Relaxed crystal structures

LaRhTeO6 (P-31c), relaxed in r2SCAN:
{"group": "P-31c", "cell": {"a": 5.234, "c": 10.388}, "sites": [["La", "2b", 0, 0, 0], ["Rh", "2c", "1/3", "2/3", 0.25], ["Te", "2d", "2/3", "1/3", 0.25], ["O", "12i", 0.0143, 0.3726, 0.6457]]}
